Relaxed point defects in SiNAlC (P3m1)

Each is one defect in a periodic cell, named by the atoms that it adds and removes. Nearby atoms may have rearranged, and its site needn't be the most stable one. Unless it was free, the lattice is the bulk crystal's, which may come from another functional.

Be in place of one Al atom (Al15BeC16N16Si16, charge +1), relaxed in r2SCAN+rVV10:
64
Lattice="7.7191 2.674 -5.0166 -1.5438 8.0219 -5.0166 7.7191 2.674 5.0166" pbc="T T T"
N 4.634 9.798 -8.256
N 7.722 9.859 -8.238
Al 6.203 8.943 -7.614
C 4.646 6.231 -5.612
C 7.736 6.225 -5.612
C 3.091 8.908 -5.612
C 6.185 8.903 -5.613
C 9.275 8.907 -5.617
C 10.818 11.579 -5.617
Si 7.704 9.833 -5.052
Si 7.729 4.451 -4.995
Si 3.076 7.138 -5.026
Si 6.172 7.134 -5.026
Si 9.252 7.139 -5.028
Si -0.016 7.163 -4.99
Si 4.617 9.807 -5.026
Si 10.794 9.812 -5.03
Si 12.338 12.483 -5.028
N 7.719 9.802 -3.252
N 4.653 4.449 -3.235
N 7.778 4.422 -3.224
N 10.76 4.427 -3.222
N 1.55 4.467 -3.235
N 3.099 7.124 -3.239
N 6.193 7.116 -3.235
N 9.27 7.132 -3.239
N 12.35 7.121 -3.235
N 4.625 9.794 -3.235
N 10.809 9.803 -3.237
N 13.902 9.81 -3.235
Al 3.099 3.563 -2.596
Al 6.228 3.56 -2.597
Be 9.268 3.562 -2.595
Al 4.643 6.233 -2.592
Al 7.75 6.196 -2.597
Al 10.795 6.2 -2.597
Al 1.527 6.274 -2.599
Al 3.049 8.911 -2.599
Al 6.182 8.905 -2.596
Al 9.261 8.911 -2.595
Al 12.356 8.91 -2.595
Al 10.807 11.59 -2.595
C 9.278 3.557 -0.656
C 1.558 0.883 -0.624
C 3.099 3.552 -0.595
C 6.188 3.554 -0.597
C 4.644 6.232 -0.592
C 7.735 6.233 -0.597
C 10.82 6.236 -0.597
C 13.915 6.232 -0.596
C 6.192 8.909 -0.595
C 9.269 8.912 -0.595
Si 3.052 1.781 0.027
Si 4.622 4.458 -0.009
Si 7.727 4.452 -0.034
Si 10.775 4.456 -0.036
Si 6.17 7.139 -0.009
Si 9.254 7.142 -0.009
Si 12.346 7.132 -0.009
N 7.722 4.455 1.766
N 10.809 4.458 1.765
Al 6.183 3.559 2.421
Al 9.268 3.562 2.408
Al 7.728 6.235 2.421

Be in place of one Al atom (Al38BeC39N39Si39, charge -1), relaxed in r2SCAN+rVV10:
156
Lattice="10.8067 2.674 5.0166 6.1753 5.3479 -10.0333 -1.5438 8.0219 10.0333" pbc="T T T"
Be 7.718 6.239 -7.602
C 4.632 6.237 -5.599
C 7.719 6.238 -5.648
C 10.806 6.237 -5.6
Si 7.718 4.479 -5.067
Si 6.197 7.118 -5.067
Si 9.241 7.119 -5.068
Si 4.633 4.456 -5.045
Si 12.345 7.128 -5.044
N 4.63 4.454 -3.232
N 7.719 4.457 -3.24
N 6.178 7.129 -3.24
N 9.261 7.13 -3.24
N 12.351 7.13 -3.233
N 15.437 7.13 -3.233
N 7.721 9.807 -3.232
N 10.812 9.804 -3.231
Al 3.088 3.562 -2.576
Al 6.179 3.567 -2.588
Al 4.637 6.239 -2.589
Al 7.72 6.239 -2.595
Al 10.802 6.242 -2.593
Al 13.901 6.244 -2.587
Al 6.178 8.909 -2.589
Al 9.264 8.909 -2.589
Al 12.362 8.912 -2.586
Al 15.49 8.915 -2.587
C 1.543 0.892 -0.606
C 3.085 3.561 -0.579
C 6.172 3.563 -0.583
C 4.632 6.239 -0.584
C 7.718 6.239 -0.586
C 10.804 6.238 -0.588
C 13.892 6.237 -0.587
C 6.176 8.916 -0.584
C 9.263 8.914 -0.584
C 12.353 8.91 -0.584
C 4.633 11.593 -0.58
C 7.717 11.592 -0.579
C 10.811 11.585 -0.584
C 13.898 11.586 -0.584
Si 3.065 1.769 0.014
Si 4.625 4.451 -0.02
Si 7.715 4.455 -0.026
Si 10.804 4.456 -0.025
Si 3.09 7.133 -0.025
Si 6.175 7.133 -0.025
Si 9.261 7.131 -0.025
Si 12.349 7.127 -0.024
Si 4.634 9.814 -0.02
Si 7.719 9.813 -0.02
Si 10.809 9.803 -0.025
Si 13.901 9.801 -0.026
Si 6.175 12.504 0.014
Si 9.262 12.478 -0.02
N 0.054 1.753 1.799
N 3.036 1.753 1.799
N 4.621 4.449 1.788
N 1.545 4.46 1.784
N 7.716 4.455 1.784
N 10.803 4.458 1.78
N 3.089 7.135 1.784
N 6.173 7.133 1.785
N 9.262 7.132 1.785
N 12.349 7.128 1.785
N 4.635 9.82 1.787
N 7.718 9.818 1.788
N 10.808 9.804 1.784
N 13.896 9.804 1.784
N 6.175 12.54 1.799
N 9.266 12.477 1.784
N 12.351 12.477 1.784
N 15.44 12.48 1.785
Al 3.065 3.521 2.43
Al 6.166 3.559 2.434
Al 9.263 3.566 2.442
Al 1.546 6.234 2.432
Al 4.627 6.233 2.433
Al 7.717 6.239 2.434
Al 10.806 6.236 2.442
Al 3.093 8.923 2.43
Al 6.175 8.924 2.432
Al 9.259 8.921 2.433
Al 12.352 8.913 2.432
Al 4.658 11.631 2.429
Al 7.693 11.63 2.43
Al 10.801 11.591 2.431
Al 13.896 11.588 2.432
Al 9.212 14.263 2.429
Al 12.341 14.262 2.432
C 0.002 3.567 4.435
C 3.088 3.568 4.435
C 6.176 3.565 4.434
C 9.267 3.566 4.438
C 1.544 6.244 4.431
C 4.631 6.241 4.434
C 7.721 6.238 4.434
C 10.809 6.235 4.438
C 3.086 8.916 4.43
C 6.176 8.913 4.433
C 9.265 8.911 4.434
C 12.352 8.916 4.432
C 4.629 11.585 4.434
C 7.72 11.585 4.435
C 10.808 11.586 4.431
C 13.896 11.591 4.433
C 12.348 14.26 4.431
Si 10.829 4.443 5.031
Si 1.545 4.457 4.989
Si 4.629 4.455 4.991
Si 7.725 4.452 4.997
Si 3.087 7.134 4.994
Si 6.177 7.13 4.993
Si 9.27 7.125 4.997
Si 12.351 7.129 4.998
Si 1.542 9.805 4.993
Si 4.631 9.808 4.991
Si 7.72 9.807 4.991
Si 10.807 9.804 4.992
Si 9.259 12.478 4.988
Si 12.35 12.479 4.992
Si 13.894 15.153 4.997
N 7.734 4.451 6.804
N 0 7.13 6.798
N 3.088 7.132 6.802
N 6.181 7.127 6.802
N 9.276 7.121 6.804
N 1.545 9.805 6.797
N 4.632 9.803 6.802
N 7.721 9.8 6.802
N 10.808 9.805 6.8
N 9.262 12.478 6.8
N 12.351 12.48 6.8
Al 4.633 6.238 7.449
Al 7.731 6.233 7.449
Al 10.832 6.195 7.447
Al 9.268 8.904 7.447
Al 7.715 11.588 7.441
Al 10.806 11.589 7.445
Al 1.541 6.241 7.458
Al -0.001 8.914 7.451
Al 3.085 8.915 7.458
Al 6.176 8.911 7.45
C 9.264 8.914 9.447
C 7.717 11.586 9.446
C 10.805 11.588 9.444
C 3.082 8.913 9.455
C 6.175 8.912 9.451
Si 6.179 7.128 10.009
Si 9.269 7.129 10.008
Si 4.623 9.8 10.013
Si 7.72 9.803 10.01
Si 10.807 9.806 10.01
N 4.618 9.8 11.82
N 7.717 9.805 11.818
Al 9.265 8.916 12.474
